Relaxed structures from a DFT study of these cases:
- the reaction Hf(Me2amd)2* + F* + H(Me2amd)(g) → Hf(Me2amd)3* + HF(g) (Me2amd = N,N'-dimethylacetamidinate) at a top Hf atom (originally bonded to 6 F) on HfF4(100)
- the reaction Hf(Me2amd)3* + F* → Hf vacancy + HfF(Me2amd)3(g) (Me2amd = N,N'-dimethylacetamidinate) at a top Hf atom (originally bonded to 6 F) on HfF4(100)
- the reaction Hf* + 4 F* → Hf vacancy + HfF4(g) at a top Hf atom (originally bonded to 6 F) on HfF4(100)
- the reaction Hf* + 4 F* + 3 H(Me2amd)(g) → Hf vacancy + HfF(Me2amd)3(g) + 3 HF(g) (Me2amd = N,N'-dimethylacetamidinate) at a top Hf atom (originally bonded to 6 F) on HfF4(100)
- the etch reaction HfF4(s) + 3 H(Me2amd)(g) → HfF(Me2amd)3(g) + 3 HF(g) (Me2amd = N,N'-dimethylacetamidinate) of bulk HfF4 (C2/c)
- a top Hf atom (originally bonded to 6 F) carrying 2 Me2amd (the surface has 2 F fewer; Me2amd = N,N'-dimethylacetamidinate) on HfF4(100)
- a top Hf atom (originally bonded to 6 F) carrying 3 Me2amd (the surface has 3 F fewer; Me2amd = N,N'-dimethylacetamidinate) on HfF4(100)

They can include metastable forms and reference structures, such as a clean host or a free molecule. Learned potentials proposed many of the starting structures, and made any amorphous part.

A slab (C12F125H27Hf32N6), relaxed in r2SCAN+rVV10 with the first 54 atoms held:
202
Lattice="12.5099 0 0 -3.1301 12.1119 0 0 0 32.5" pbc="T T F"
F 6.862 3.337 6
F -0.847 4.198 6.009
F -0.958 9.393 6
F 3.844 10.254 6.009
F 12.185 1.041 6.611
F 3.534 3.062 6.595
F 4.365 7.097 6.611
F 8.224 9.118 6.595
F 9.27 5.714 6.898
F 1.45 11.769 6.898
F 7.005 0.626 7.086
F -0.815 6.682 7.086
F 9.272 3.13 7.294
F 1.452 9.186 7.294
Hf 7.364 2.529 7.61
Hf 10.753 4.718 7.566
Hf -0.456 8.585 7.61
Hf 2.933 10.774 7.566
F 1.586 2.205 8.095
F 6.276 8.261 8.095
F 4.196 5.037 8.199
F 8.885 11.093 8.199
F 5.468 2.561 8.308
F 10.158 8.617 8.308
F 11.482 2.902 8.389
F 3.661 8.958 8.389
Hf -0.117 1.059 8.47
Hf 3.429 3.119 8.461
Hf 4.573 7.115 8.47
Hf 8.118 9.175 8.461
F 7.421 4.031 8.985
F -0.319 5.206 9.028
F -0.399 10.087 8.985
F 4.371 11.262 9.028
F 1.973 4.347 9.243
F 6.662 10.404 9.243
F 10.512 0.708 9.254
F 3.602 1.217 9.28
F 8.157 1.512 9.276
F 6.129 6.044 9.302
F 2.691 6.764 9.254
F 8.292 7.274 9.28
F 0.337 7.568 9.277
F -1.691 12.1 9.302
F 9.638 5.04 9.384
F 1.818 11.096 9.384
F 0.243 1.979 10.409
F 4.248 3.604 10.396
Hf 7.881 5.522 10.368
Hf 1.084 5.927 10.354
F 4.932 8.034 10.41
F 8.938 9.661 10.396
Hf 0.06 11.578 10.368
Hf 5.774 11.983 10.354
F 7.165 0.326 11.448
F 8.65 3.882 11.414
F 6.278 4.596 11.411
F 2.779 5.404 11.426
F -0.67 6.317 11.388
F -1.516 10.639 11.418
F 7.47 11.46 11.386
F 4.701 0.405 11.474
F 2.296 0.911 11.519
F 9.404 1.519 11.531
F 0.61 4.2 11.478
F 6.963 6.976 11.511
F 1.669 7.586 11.481
F 0.87 10.003 11.495
F 5.293 10.262 11.455
F 9.316 6.422 11.561
F 0.017 0.369 12.306
Hf 0.902 2.274 12.348
F 2.769 3.074 12.329
Hf 4.38 4.428 12.328
Hf 5.609 8.322 12.333
F 7.47 9.138 12.342
Hf 9.079 10.473 12.284
F 4.679 6.461 12.381
F 3.617 8.639 12.735
F 9.855 8.619 12.699
F 11.411 2.536 12.774
F 5.123 2.563 12.811
F -0.246 8.111 12.907
F 10.397 4.734 13.005
Hf 5.938 0.704 13.111
Hf 9.391 2.924 13.111
Hf 10.683 6.769 13.122
Hf 1.626 8.886 13.13
F 2.5 10.791 13.144
F 7.499 2.115 13.207
F 3.972 0.421 13.876
F 8.117 4.368 13.886
F 5.689 4.802 13.909
F 5.589 9.679 13.929
F -2.149 10.775 13.946
F 7.835 11.012 13.873
F 4.455 11.843 13.935
F 9.668 1.03 13.988
F 1.59 1.165 13.996
F 0.925 3.562 14.006
F 3.159 4.81 13.994
F 1.868 7.023 14.003
F 6.385 7.299 14.034
F -0.26 5.788 14.052
F 0.256 10.095 14.103
F 8.929 6.64 14.221
F -1.501 7.771 14.935
Hf 6.12 11.366 15.001
Hf -0.657 11.695 15.036
F 5.976 1.273 15.132
F 10.058 3.254 15.089
F 2.412 9.21 15.143
Hf 1.482 5.248 15.173
Hf 7.1 5.725 15.173
F 6.861 3.637 15.878
F 7.112 9.835 15.945
F 10.764 0.185 16.092
F 2.998 1.2 16.147
F 0.784 0.062 16.193
F 8.355 0.746 16.206
F 0.528 6.812 16.237
F 4.544 10.466 16.183
F 1.141 11.243 16.165
F -0.222 4.379 16.251
F 5.603 5.752 16.33
F 2.836 5.982 16.295
F -1.048 10.057 16.285
F 2.145 3.61 16.43
F 8.718 5.185 16.403
F 7.429 7.376 16.584
F 9.576 8.461 16.809
Hf -0.906 8.089 16.894
Hf 6.895 1.974 16.954
Hf 10.389 4.134 16.999
Hf 2.657 10.144 17.01
F 4.898 2.689 17.223
F 10.809 6.176 17.15
F 0.966 8.968 17.311
F 6.215 0.036 17.407
F 11.299 2.27 17.352
F 8.743 2.866 17.394
F 3.612 8.482 17.635
Hf 7.849 9.048 17.734
Hf 11.929 0.343 17.769
Hf 2.988 2.364 17.853
F 9.475 10.548 18.083
F 7.214 11.047 18.137
F 1.158 1.488 18.204
H 1.905 6.209 18.235
F 5.972 8.81 18.356
H 4.651 5.282 18.593
F 3.694 0.859 18.806
F -1.173 8.206 18.774
F 6.808 2.128 18.855
F 10.471 4.265 18.885
H 6.378 5.216 18.919
C 1.538 6.345 19.248
H 0.491 6.666 19.213
N 2.303 10.258 19.234
F 2.871 3.58 19.307
H 0.239 10.779 19.307
C 5.395 5.374 19.38
F 8.419 8.263 19.368
F 11.594 0.693 19.606
H 0.62 9.086 19.635
Hf 4.217 8.536 19.715
N 4.422 10.764 19.738
H 8.629 0.467 19.759
H 1.569 5.378 19.754
C 0.948 10.104 19.788
N 2.37 7.325 19.906
C 3.15 11.052 19.933
N 5.284 6.689 19.968
H 5.228 4.577 20.112
H 6.407 11.149 20.242
C 5.441 11.634 20.306
H 7.917 5.973 20.511
H 4.78 0.253 20.718
H 6.429 0.879 20.767
C 6.19 7.163 20.828
H 0.947 10.299 20.86
C 2.687 12.1 20.889
N 5.969 8.433 21.135
C 2.254 7.571 21.195
C 7.303 6.316 21.346
H 5.236 11.868 21.355
H 0.265 6.981 21.648
N 3.128 8.503 21.599
H 7.807 9.329 21.681
H 6.898 5.426 21.834
H 2.811 11.739 21.915
H 7.944 6.853 22.038
H 1.485 5.809 22.107
C 1.266 6.879 22.074
C 6.806 9.132 22.082
H 6.356 10.091 22.328
H 6.919 8.579 23.021
C 3.328 8.84 22.984
H 1.269 7.273 23.087
H 4.105 9.602 23.05
H 2.424 9.248 23.451
H 3.663 7.985 23.586

A slab (C12F125H27Hf32N6), relaxed in r2SCAN+rVV10 with the first 54 atoms held:
202
Lattice="12.5099 0 0 -3.1301 12.1119 0 0 0 32.5" pbc="T T F"
F 6.862 3.337 6
F -0.847 4.198 6.009
F -0.958 9.393 6
F 3.844 10.254 6.009
F 12.185 1.041 6.611
F 3.534 3.062 6.595
F 4.365 7.097 6.611
F 8.224 9.118 6.595
F 9.27 5.714 6.898
F 1.45 11.769 6.898
F 7.005 0.626 7.086
F -0.815 6.682 7.086
F 9.272 3.13 7.294
F 1.452 9.186 7.294
Hf 7.364 2.529 7.61
Hf 10.753 4.718 7.566
Hf -0.456 8.585 7.61
Hf 2.933 10.774 7.566
F 1.586 2.205 8.095
F 6.276 8.261 8.095
F 4.196 5.037 8.199
F 8.885 11.093 8.199
F 5.468 2.561 8.308
F 10.158 8.617 8.308
F 11.482 2.902 8.389
F 3.661 8.958 8.389
Hf -0.117 1.059 8.47
Hf 3.429 3.119 8.461
Hf 4.573 7.115 8.47
Hf 8.118 9.175 8.461
F 7.421 4.031 8.985
F -0.319 5.206 9.028
F -0.399 10.087 8.985
F 4.371 11.262 9.028
F 1.973 4.347 9.243
F 6.662 10.404 9.243
F 10.512 0.708 9.254
F 3.602 1.217 9.28
F 8.157 1.512 9.276
F 6.129 6.044 9.302
F 2.691 6.764 9.254
F 8.292 7.274 9.28
F 0.337 7.568 9.277
F -1.691 12.1 9.302
F 9.638 5.04 9.384
F 1.818 11.096 9.384
F 0.243 1.979 10.409
F 4.248 3.604 10.396
Hf 7.881 5.522 10.368
Hf 1.084 5.927 10.354
F 4.932 8.034 10.41
F 8.938 9.661 10.396
Hf 0.06 11.578 10.368
Hf 5.774 11.983 10.354
F 7.161 0.331 11.425
F 8.669 3.865 11.391
F 6.29 4.602 11.425
F 2.747 5.383 11.435
F -0.663 6.347 11.381
F -1.534 10.65 11.414
F 7.462 11.454 11.427
F 4.696 0.395 11.478
F 2.286 0.907 11.521
F 9.41 1.499 11.544
F 0.589 4.197 11.467
F 9.334 6.43 11.523
F 6.974 6.997 11.489
F 1.67 7.59 11.494
F 0.86 10.004 11.506
F 5.292 10.269 11.474
F 0.003 0.377 12.349
Hf 0.9 2.281 12.344
F 2.771 3.065 12.332
Hf 4.372 4.423 12.319
F 4.66 6.444 12.296
Hf 5.607 8.321 12.32
Hf 9.078 10.476 12.303
F 7.474 9.145 12.369
F 9.877 8.635 12.681
F 11.41 2.535 12.768
F 5.154 2.558 12.764
F 3.634 8.641 12.768
F 10.404 4.734 12.983
F -0.235 8.112 12.97
Hf 5.96 0.702 13.103
Hf 9.401 2.919 13.108
Hf 10.673 6.773 13.101
F 2.508 10.797 13.148
F 7.529 2.094 13.21
Hf 1.633 8.891 13.152
F 8.1 4.377 13.798
F 3.989 0.457 13.879
F 5.627 4.78 13.927
F 6.282 7.233 13.942
F -2.128 10.805 13.94
F 4.5 11.824 13.902
F 9.72 1.009 14.036
F 1.623 1.206 14.007
F 0.895 3.584 13.985
F 3.142 4.805 13.991
F -0.259 5.814 14.009
F 1.909 7.012 13.997
F 5.645 9.64 13.995
F 7.871 10.935 14.02
F 8.887 6.634 14.097
F 0.25 10.127 14.085
F -1.601 7.748 14.962
Hf 6.114 11.332 15.046
Hf -0.625 11.723 15.021
F 5.987 1.299 15.093
F 10.039 3.294 15.079
Hf 1.46 5.272 15.144
Hf 7.092 5.719 15.106
F 2.366 9.21 15.148
F 6.944 3.623 15.784
F 7.427 7.49 16.114
F 4.445 10.496 16.145
F 1.134 11.245 16.146
F 0.798 0.138 16.153
F 8.313 0.759 16.18
F 3.019 1.172 16.246
F -0.263 4.497 16.202
F 0.507 6.879 16.166
F 10.644 0.217 16.304
F 8.739 5.253 16.316
F -1.102 10.116 16.283
F 2.05 3.552 16.359
F 5.73 5.698 16.439
F 2.792 5.904 16.357
F 6.902 9.97 16.379
Hf 6.904 2.017 16.925
Hf -0.931 8.134 16.888
F 9.564 8.555 16.914
Hf 10.364 4.226 16.98
F 4.92 2.814 17.105
Hf 2.629 10.168 17.062
F 11.41 2.415 17.209
F 10.799 6.239 17.23
F 0.885 9.003 17.29
F 6.124 0.153 17.359
F 8.775 2.897 17.382
F 3.365 8.35 17.587
Hf 12.032 0.566 17.697
Hf 3.065 2.511 17.817
Hf 7.765 8.643 17.863
F 8.839 10.717 17.914
H 5.781 11.319 18.129
H 1.614 6.061 18.195
F 1.229 1.566 18.29
F 5.787 8.532 18.286
F 8.089 6.874 18.528
F 6.772 2.229 18.822
H 5.13 5.154 18.813
F -1.193 8.318 18.78
F 10.544 4.236 18.864
F 3.785 1.165 18.976
H -0.128 10.718 18.962
F 2.919 3.881 19.12
H 0.219 6.639 19.143
N 1.927 10.431 19.141
N 4.112 10.527 19.075
C 5.339 11.321 19.125
C 1.246 6.27 19.193
H 8.282 0.247 19.406
F 11.229 0.71 19.412
Hf 4.038 8.306 19.607
H 6.67 5.23 19.655
F 8.037 9.205 19.683
C 0.608 10.497 19.733
C 2.991 10.972 19.696
H 1.233 5.332 19.752
C 5.591 5.335 19.782
N 2.124 7.243 19.806
H 6.076 10.892 19.804
N 5.232 6.669 20.229
H 0.347 9.525 20.155
H 5.709 0.785 20.454
H 5.231 4.569 20.477
H 0.54 11.271 20.493
C 2.976 11.946 20.817
H 8.017 6.723 20.938
C 6.025 7.391 21.04
C 1.927 7.638 21.053
N 5.628 8.648 21.139
H 3.973 12.108 21.218
H -0.126 7.187 21.373
N 2.836 8.541 21.43
H 2.324 11.588 21.612
C 7.233 6.815 21.695
H 7.301 9.785 21.745
C 0.824 7.109 21.908
C 6.265 9.586 22.032
H 5.727 10.534 21.998
H 7.024 5.817 22.08
H 0.988 6.046 22.1
H 7.599 7.453 22.495
C 2.95 8.99 22.795
H 0.751 7.632 22.857
H 3.735 9.74 22.858
H 6.245 9.242 23.073
H 2.023 9.449 23.159
H 3.217 8.179 23.483

A slab (C12F125H27Hf32N6), relaxed in r2SCAN+rVV10 with the first 54 atoms held:
202
Lattice="12.5099 0 0 -3.1301 12.1119 0 0 0 32.5" pbc="T T F"
F 6.862 3.337 6
F -0.847 4.198 6.009
F -0.958 9.393 6
F 3.844 10.254 6.009
F 12.185 1.041 6.611
F 3.534 3.062 6.595
F 4.365 7.097 6.611
F 8.224 9.118 6.595
F 9.27 5.714 6.898
F 1.45 11.769 6.898
F 7.005 0.626 7.086
F -0.815 6.682 7.086
F 9.272 3.13 7.294
F 1.452 9.186 7.294
Hf 7.364 2.529 7.61
Hf 10.753 4.718 7.566
Hf -0.456 8.585 7.61
Hf 2.933 10.774 7.566
F 1.586 2.205 8.095
F 6.276 8.261 8.095
F 4.196 5.037 8.199
F 8.885 11.093 8.199
F 5.468 2.561 8.308
F 10.158 8.617 8.308
F 11.482 2.902 8.389
F 3.661 8.958 8.389
Hf -0.117 1.059 8.47
Hf 3.429 3.119 8.461
Hf 4.573 7.115 8.47
Hf 8.118 9.175 8.461
F 7.421 4.031 8.985
F -0.319 5.206 9.028
F -0.399 10.087 8.985
F 4.371 11.262 9.028
F 1.973 4.347 9.243
F 6.662 10.404 9.243
F 10.512 0.708 9.254
F 3.602 1.217 9.28
F 8.157 1.512 9.276
F 6.129 6.044 9.302
F 2.691 6.764 9.254
F 8.292 7.274 9.28
F 0.337 7.568 9.277
F -1.691 12.1 9.302
F 9.638 5.04 9.384
F 1.818 11.096 9.384
F 0.243 1.979 10.409
F 4.248 3.604 10.396
Hf 7.881 5.522 10.368
Hf 1.084 5.927 10.354
F 4.932 8.034 10.41
F 8.938 9.661 10.396
Hf 0.06 11.578 10.368
Hf 5.774 11.983 10.354
F 7.149 0.3 11.411
F 8.623 3.893 11.449
F 0.605 4.203 11.445
F 6.278 4.612 11.433
F 2.777 5.41 11.425
F -0.658 6.354 11.426
F -1.525 10.643 11.405
F 7.485 11.461 11.394
F 4.679 0.39 11.502
F 2.295 0.914 11.52
F 9.416 1.495 11.549
F 9.339 6.457 11.504
F 6.978 6.984 11.521
F 1.624 7.601 11.469
F 0.856 9.991 11.482
F 5.314 10.258 11.453
F 0.023 0.392 12.342
Hf 0.91 2.282 12.338
F 2.777 3.083 12.331
Hf 4.381 4.426 12.324
Hf 5.61 8.315 12.337
Hf 9.091 10.488 12.298
F 4.688 6.447 12.365
F 7.48 9.144 12.387
F 11.408 2.551 12.712
F 3.606 8.637 12.695
F 9.858 8.632 12.722
F 5.159 2.574 12.776
F 10.328 4.741 12.965
Hf 5.966 0.704 13.103
F 7.534 2.079 13.113
Hf 9.415 2.901 13.124
Hf 10.63 6.762 13.123
F -0.266 8.096 13.076
Hf 1.607 8.894 13.115
F 2.507 10.801 13.152
F 0.869 3.623 13.922
F 1.891 6.952 13.893
F 5.592 9.661 13.918
F -2.111 10.835 13.927
F 7.858 11.05 13.914
F 4.513 11.83 13.892
F 4.028 0.528 13.959
F 1.657 1.242 14.022
F 3.188 4.841 13.98
F 5.676 4.785 13.98
F -0.344 5.766 14.049
F 0.254 10.195 14.032
F 9.717 1.061 14.096
F 8.102 4.194 14.073
F 8.747 6.53 14.061
F 6.289 7.255 14.07
F 10.269 3.314 15.031
F -1.777 7.66 15.015
Hf 6.134 11.323 15.02
F 6.098 1.351 15.073
Hf 1.465 5.279 15.099
F 2.372 9.105 15.053
Hf -0.613 11.766 15.075
Hf 7.088 5.688 15.203
F 7.123 9.755 15.902
F 2.254 3.547 16.043
F 0.469 6.979 16.011
F 0.728 0.092 16.094
F 6.751 3.769 16.135
F 4.58 10.324 16.144
F 1.183 11.188 16.09
F 8.345 0.655 16.178
F -1.115 10.074 16.237
F -0.115 4.491 16.276
F 8.832 5.187 16.335
F 10.65 0.019 16.406
F 2.701 5.974 16.401
F 7.592 7.287 16.372
F 2.962 1.118 16.462
F 5.498 5.967 16.498
Hf 10.476 4.151 16.946
Hf -0.958 8.127 16.899
Hf 6.943 1.892 16.976
Hf 2.693 10.003 16.959
F 9.541 8.484 17.055
F 11.505 2.332 17.197
F 8.854 2.818 17.198
F 4.986 2.313 17.284
F 10.886 6.183 17.303
F 3.454 8.134 17.295
F 0.886 9.027 17.295
F 3.13 12.03 17.281
Hf 7.644 8.953 17.735
Hf 12.08 0.484 17.783
F 5.792 8.186 17.767
Hf 2.959 2.76 17.856
F 4.006 4.518 18.028
H 1.055 6.81 18.065
F 9.116 10.61 18.069
F 1.332 1.235 18.33
H 6.044 4.155 18.397
Hf 4.523 6.658 18.457
F 6.696 10.471 18.484
H 1.124 11.188 18.514
F 1.513 3.757 18.625
F 10.455 4.12 18.844
H 7.777 4.177 18.761
F -1.126 8.356 18.795
F 7.115 1.753 18.865
C 6.797 4.52 19.085
N 6.733 5.984 19.101
C 1.168 6.651 19.131
N 2.778 9.989 19.051
H 0.526 5.813 19.408
N 2.556 6.385 19.362
C 1.737 10.969 19.397
F 11.332 0.685 19.507
F 3.598 2.076 19.532
N 7.947 7.913 19.532
C 7.748 6.585 19.693
H 0.841 7.552 19.655
H 2.127 11.932 19.731
H 6.59 4.056 20.048
N 4.376 8.514 19.962
C 3.61 9.581 20.041
H 1.038 10.561 20.133
H 9.74 6.057 20.277
H 8.72 9.699 20.299
C 2.989 5.75 20.431
N 4.319 5.7 20.45
H 9.802 8.325 20.518
C 8.755 8.631 20.523
H 8.562 4.795 20.631
C 8.713 5.866 20.594
H 5.944 7.495 20.891
H 3.893 11.484 20.962
C 5.303 8.341 21.086
H 1.078 5.201 21.246
H 5.941 9.218 21.223
C 3.611 10.472 21.262
C 2.134 5.139 21.491
H 8.34 8.504 21.527
H 4.937 4.016 21.573
H 2.404 4.087 21.609
C 4.995 5.112 21.578
H 6.047 5.392 21.566
H 8.61 6.27 21.605
H 2.605 10.534 21.68
H 4.775 8.13 22.022
H 4.28 10.147 22.045
H 2.306 5.634 22.45
H 4.578 5.465 22.528

A slab (C12F125H27Hf32N6), relaxed in r2SCAN+rVV10 with the first 54 atoms held:
202
Lattice="12.5099 0 0 -3.1301 12.1119 0 0 0 32.5" pbc="T T F"
F 6.862 3.337 6
F -0.847 4.198 6.009
F -0.958 9.393 6
F 3.844 10.254 6.009
F 12.185 1.041 6.611
F 3.534 3.062 6.595
F 4.365 7.097 6.611
F 8.224 9.118 6.595
F 9.27 5.714 6.898
F 1.45 11.769 6.898
F 7.005 0.626 7.086
F -0.815 6.682 7.086
F 9.272 3.13 7.294
F 1.452 9.186 7.294
Hf 7.364 2.529 7.61
Hf 10.753 4.718 7.566
Hf -0.456 8.585 7.61
Hf 2.933 10.774 7.566
F 1.586 2.205 8.095
F 6.276 8.261 8.095
F 4.196 5.037 8.199
F 8.885 11.093 8.199
F 5.468 2.561 8.308
F 10.158 8.617 8.308
F 11.482 2.902 8.389
F 3.661 8.958 8.389
Hf -0.117 1.059 8.47
Hf 3.429 3.119 8.461
Hf 4.573 7.115 8.47
Hf 8.118 9.175 8.461
F 7.421 4.031 8.985
F -0.319 5.206 9.028
F -0.399 10.087 8.985
F 4.371 11.262 9.028
F 1.973 4.347 9.243
F 6.662 10.404 9.243
F 10.512 0.708 9.254
F 3.602 1.217 9.28
F 8.157 1.512 9.276
F 6.129 6.044 9.302
F 2.691 6.764 9.254
F 8.292 7.274 9.28
F 0.337 7.568 9.277
F -1.691 12.1 9.302
F 9.638 5.04 9.384
F 1.818 11.096 9.384
F 0.243 1.979 10.409
F 4.248 3.604 10.396
Hf 7.881 5.522 10.368
Hf 1.084 5.927 10.354
F 4.932 8.034 10.41
F 8.938 9.661 10.396
Hf 0.06 11.578 10.368
Hf 5.774 11.983 10.354
F 7.149 0.3 11.411
F 8.624 3.892 11.448
F 0.605 4.203 11.445
F 6.279 4.612 11.432
F 2.777 5.41 11.425
F -0.658 6.354 11.425
F -1.525 10.644 11.406
F 7.485 11.461 11.396
F 4.679 0.39 11.502
F 2.294 0.914 11.52
F 9.415 1.495 11.549
F 9.339 6.457 11.504
F 6.978 6.985 11.521
F 1.624 7.601 11.469
F 0.857 9.991 11.481
F 5.314 10.258 11.454
F 0.023 0.391 12.344
Hf 0.91 2.282 12.338
F 2.778 3.083 12.331
Hf 4.381 4.426 12.324
Hf 5.611 8.315 12.337
Hf 9.091 10.487 12.299
F 4.688 6.447 12.364
F 7.481 9.144 12.388
F 11.407 2.55 12.713
F 3.606 8.638 12.695
F 9.859 8.632 12.721
F 5.16 2.574 12.774
F 10.33 4.741 12.967
Hf 5.966 0.704 13.104
F 7.535 2.079 13.115
Hf 9.415 2.901 13.124
Hf 10.631 6.762 13.123
F -0.265 8.096 13.075
Hf 1.607 8.894 13.114
F 2.508 10.802 13.151
F 0.868 3.622 13.922
F 1.892 6.954 13.893
F 5.592 9.661 13.919
F -2.112 10.835 13.928
F 7.86 11.046 13.919
F 4.512 11.829 13.894
F 4.028 0.529 13.962
F 1.657 1.241 14.022
F 3.188 4.842 13.979
F 5.675 4.786 13.978
F -0.34 5.766 14.046
F 0.254 10.198 14.028
F 9.718 1.058 14.095
F 8.101 4.198 14.067
F 8.749 6.533 14.061
F 6.29 7.256 14.068
F 10.262 3.312 15.034
F -1.771 7.658 15.015
Hf 6.133 11.323 15.022
F 6.097 1.353 15.073
Hf 1.466 5.279 15.098
F 2.37 9.106 15.052
Hf -0.613 11.767 15.075
Hf 7.087 5.689 15.202
F 7.117 9.756 15.913
F 2.257 3.546 16.039
F 0.471 6.972 16.015
F 0.728 0.091 16.095
F 6.754 3.768 16.128
F 4.58 10.327 16.146
F 1.179 11.182 16.092
F 8.345 0.659 16.177
F -1.109 10.072 16.235
F -0.119 4.489 16.272
F 8.831 5.187 16.334
F 10.646 0.016 16.413
F 2.704 5.972 16.401
F 7.594 7.286 16.372
F 2.963 1.117 16.464
F 5.497 5.966 16.492
Hf 10.473 4.151 16.948
Hf -0.954 8.126 16.899
Hf 6.94 1.893 16.975
F 9.545 8.488 17.046
Hf 2.692 10.003 16.958
F 11.499 2.331 17.197
F 8.848 2.821 17.208
F 4.983 2.327 17.277
F 10.884 6.184 17.306
F 3.461 8.138 17.292
F 0.891 9.014 17.299
F 3.123 12.033 17.273
Hf 7.653 8.948 17.738
Hf 12.08 0.485 17.783
F 5.8 8.179 17.775
Hf 2.958 2.767 17.855
F 4.004 4.529 18.046
H 0.981 6.658 18.095
F 9.119 10.612 18.067
F 1.327 1.25 18.326
H 6.055 4.149 18.358
Hf 4.519 6.663 18.462
F 6.706 10.455 18.509
H 1.109 11.182 18.519
F 1.51 3.773 18.613
H 7.764 4.145 18.825
F 10.454 4.121 18.846
F -1.132 8.366 18.793
F 7.107 1.741 18.864
N 2.775 9.997 19.048
C 6.771 4.503 19.09
N 6.723 5.967 19.1
C 1.16 6.658 19.165
N 2.555 6.406 19.372
C 1.734 10.976 19.397
F 11.336 0.686 19.509
F 3.594 2.069 19.524
N 7.964 7.882 19.52
H 0.528 5.882 19.6
H 0.87 7.629 19.572
C 7.742 6.56 19.693
H 2.124 11.944 19.716
H 6.496 4.043 20.039
N 4.384 8.535 19.957
C 3.624 9.605 20.032
H 1.047 10.573 20.146
H 9.718 5.98 20.289
H 8.788 9.658 20.261
N 4.314 5.729 20.474
C 2.986 5.799 20.459
H 9.816 8.254 20.526
C 8.781 8.595 20.507
C 8.686 5.835 20.613
H 8.497 4.771 20.682
H 5.962 7.525 20.876
H 3.93 11.524 20.908
H 1.446 4.482 21.055
C 5.332 8.38 21.065
H 5.98 9.254 21.168
C 3.65 10.52 21.235
C 2.077 5.248 21.509
H 6.069 5.431 21.546
H 8.346 8.505 21.508
C 5.01 5.188 21.616
H 8.599 6.272 21.612
H 4.919 4.098 21.681
H 2.653 10.595 21.67
H 1.419 6.03 21.893
H 4.822 8.195 22.016
H 4.334 10.208 22.011
H 2.626 4.804 22.334
H 4.647 5.618 22.556
